Relaxed surfaces of La2Rh3Cu (R-3m)

Miller indices refer to the conventional cell with roughly a = 5.5 Å, c = 12.6 Å. A slab's termination, or an adsorbate's site, needn't be the most stable one. Unless it was free, the lattice is the bulk crystal's, which may come from another functional.

A (0001) slab (4 Cu, 8 La and 12 Rh atoms), relaxed in RPBE:
24
Lattice="5.6269 0 0 0 9.7462 0 0 0 24.0571" pbc="T T F"
Cu 0 0.448 7.945
La 2.813 2.635 8.346
La 0 7.157 8.323
Rh 1.447 8.928 9.781
Rh 4.18 8.928 9.781
Rh 1.366 4.127 9.945
Rh 4.261 4.127 9.945
Rh 2.813 6.503 9.882
Rh 0 1.709 10.091
La 2.813 1.548 11.538
La 0 6.512 11.522
Cu 2.813 8.09 11.925
Cu 0 3.281 12.132
La 0 0.076 12.519
La 2.813 4.859 12.535
Rh 2.813 9.661 13.967
Rh 1.447 7.243 14.113
Rh 4.18 7.243 14.113
Rh 0 4.868 14.175
Rh 1.367 2.442 14.276
Rh 4.26 2.442 14.276
La 2.813 4.214 15.734
La 0 8.736 15.711
Cu 2.813 1.177 16.112

A (0001) slab with CO added as an adsorbate (1 C, 4 Cu, 8 La, 1 O and 12 Rh atoms), relaxed in RPBE with the first 15 atoms held:
26
Lattice="5.6269 0 0 0 9.7462 0 0 0 24.0571" pbc="T T F"
Cu 0 0.448 6.695
La 2.813 2.635 7.096
La 0 7.157 7.073
Rh 1.447 8.928 8.531
Rh 4.18 8.928 8.531
Rh 2.813 6.503 8.632
Rh 1.366 4.127 8.695
Rh 4.261 4.127 8.695
Rh 0 1.709 8.841
La 2.813 1.548 10.288
La 0 6.512 10.272
Cu 2.813 8.09 10.675
Cu 0 3.281 10.882
La 0 0.076 11.269
La 2.813 4.859 11.285
Rh 1.43 7.262 12.809
Rh 4.193 7.261 12.812
Rh 2.811 9.633 12.79
Rh 1.372 2.424 13.012
Rh 4.249 2.424 13.009
Rh 5.625 4.83 13.096
C 0.001 6.565 14.116
La 2.803 4.217 14.552
La 5.625 9.344 14.617
Cu 2.811 1.23 14.917
O 0.005 6.944 15.356

A (0001) slab with CO added as an adsorbate (1 C, 4 Cu, 8 La, 1 O and 12 Rh atoms), relaxed in RPBE with the first 15 atoms held:
26
Lattice="5.6269 0 0 0 9.7462 0 0 0 24.0571" pbc="T T F"
Cu 0 0.448 6.695
La 2.813 2.635 7.096
La 0 7.157 7.073
Rh 1.447 8.928 8.531
Rh 4.18 8.928 8.531
Rh 2.813 6.503 8.632
Rh 1.366 4.127 8.695
Rh 4.261 4.127 8.695
Rh 0 1.709 8.841
La 2.813 1.548 10.288
La 0 6.512 10.272
Cu 2.813 8.09 10.675
Cu 0 3.281 10.882
La 0 0.076 11.269
La 2.813 4.859 11.285
Rh 2.813 9.707 12.716
Rh 1.458 7.225 12.843
Rh 4.169 7.225 12.843
Rh 0 4.906 12.983
Rh 1.428 2.414 13.165
Rh 4.199 2.414 13.165
C 0 3.374 14.282
La 0 8.667 14.468
La 2.813 4.344 14.707
Cu 2.813 1.062 14.954
O 0 3.658 15.528
